Relaxed surfaces of TiNb2C2 (C2/m)

Miller indices refer to the conventional cell with roughly a = 5.4 Å, b = 9.3 Å, c = 5.4 Å, beta = 109.5°. A slab's termination, or an adsorbate's site, needn't be the most stable one. Unless it was free, the lattice is the bulk crystal's, which may come from another functional.

A (131) slab (20 C, 20 Nb and 10 Ti atoms), relaxed in r2SCAN:
50
Lattice="6.9978 0 0 2.66 8.2322 0 0 0 23.8158" pbc="T T F"
C 3.04 5.818 7.343
C 5.929 0.367 7.426
C 4.493 3.089 7.393
C 5.822 7.198 7.352
Ti 5.055 5.228 7.532
Ti 3.893 0.961 7.576
Nb 6.487 2.401 7.588
Nb 2.519 3.808 7.57
Nb 7.927 6.588 7.588
Nb 3.73 7.794 7.618
Ti 5.869 0.399 9.645
C 3.853 1.016 9.694
Nb 1.717 1.722 9.745
C 6.614 2.399 9.678
Nb 4.502 3.047 9.663
C 2.367 3.787 9.695
Nb 3.005 5.86 9.699
C 7.935 6.519 9.69
Nb 5.877 7.212 9.7
Ti 7.333 4.407 9.763
Ti 2.352 3.827 11.794
Nb 7.95 6.486 11.837
Nb 3.766 1.005 11.942
C 1.729 1.71 11.908
Nb 6.689 2.415 11.874
C 7.311 4.45 11.873
C 3.059 5.826 11.908
C 5.804 7.203 11.942
Nb 5.165 5.167 11.979
Ti 3.766 7.826 12.022
C 3.841 1.021 14.138
Nb 1.741 1.698 14.071
C 6.602 2.405 14.122
Nb 7.238 4.441 14.116
C 5.18 5.134 14.126
Nb 3.112 5.793 14.117
Ti 5.782 7.246 14.053
C 3.75 7.866 14.121
Nb 5.953 0.374 14.153
Ti 4.586 3.022 14.171
Nb 3.968 1.019 16.228
Ti 6.563 2.459 16.24
Nb 2.387 3.859 16.197
Nb 5.188 5.065 16.228
Nb 3.598 7.845 16.246
Ti 8.06 6.425 16.284
C 5.962 0.332 16.422
C 4.526 3.054 16.39
C 7.293 4.455 16.464
C 3.077 5.835 16.473

A (10-1) slab (20 C, 20 Nb and 10 Ti atoms), relaxed in r2SCAN:
50
Lattice="6.3041 0 0 0 9.3777 0 0 0 23.5148" pbc="T T F"
C 3.147 1.518 7.343
C 0.01 4.689 7.332
C 3.147 7.86 7.343
C 3.161 4.689 7.387
Ti 1.725 0 7.531
Ti 4.553 0 7.489
Nb 4.674 3.192 7.53
Nb 4.674 6.186 7.53
Nb 1.633 3.218 7.651
Nb 1.633 6.159 7.651
C 1.587 0 9.605
C 4.724 0 9.609
Nb 3.181 1.514 9.607
Nb 6.284 1.507 9.63
C 4.741 3.159 9.6
Ti 3.252 4.689 9.631
Ti 6.22 4.689 9.578
C 4.741 6.219 9.6
Nb 3.181 7.864 9.607
Nb 6.284 7.871 9.63
Ti 1.481 0 11.73
Nb 4.762 3.172 11.728
Nb 4.762 6.205 11.728
Ti 4.844 0 11.785
C 0.01 1.532 11.757
Nb 1.563 3.172 11.786
C 0.01 4.689 11.757
C 3.162 4.689 11.757
Nb 1.563 6.205 11.786
C 0.01 7.846 11.757
C 1.6 0 13.906
C 4.738 0 13.91
Nb 0.04 1.507 13.885
Nb 3.143 1.514 13.908
C 1.584 3.159 13.915
Ti 0.105 4.689 13.937
Ti 3.073 4.689 13.884
C 1.584 6.219 13.915
Nb 0.04 7.871 13.885
Nb 3.143 7.864 13.908
Nb 4.692 3.218 15.864
Nb 4.692 6.159 15.864
Ti 1.772 0 16.026
Ti 4.6 0 15.984
Nb 1.651 3.192 15.984
Nb 1.651 6.186 15.984
C 3.163 4.689 16.127
C 3.178 1.518 16.172
C 0.01 4.689 16.183
C 3.178 7.86 16.172

A (001) slab (12 C, 12 Nb and 6 Ti atoms), relaxed in r2SCAN with the first 10 atoms held:
30
Lattice="5.3583 0 0 -2.6791 4.6889 0 0 0 28.7358" pbc="T T F"
C 1.041 0 12.479
Ti 4.751 0 13.817
Nb 1.973 1.51 13.791
Nb -0.706 3.179 13.791
C 2.902 0 15.024
C 0.222 1.522 15.024
C 2.902 3.167 15.024
Ti 1.053 0 16.23
Nb 3.83 1.51 16.257
Nb 1.151 3.179 16.257
C 2.789 0 7.542
Ti 1.083 0 8.673
Nb 3.588 1.473 8.696
Nb 0.909 3.216 8.696
C 4.541 0 9.907
C 1.877 1.513 9.906
C -0.802 3.176 9.906
Ti 2.71 0 11.162
Nb 0.124 1.506 11.172
Nb 2.804 3.182 11.172
C 4.755 0 17.564
Ti 3.086 0 18.915
Nb 0.32 1.517 18.864
Nb 2.999 3.172 18.864
C 1.241 0 20.135
C 3.932 1.533 20.145
C 1.253 3.156 20.145
Ti 4.825 0 21.281
Nb 2.151 1.561 21.261
Nb -0.529 3.128 21.261
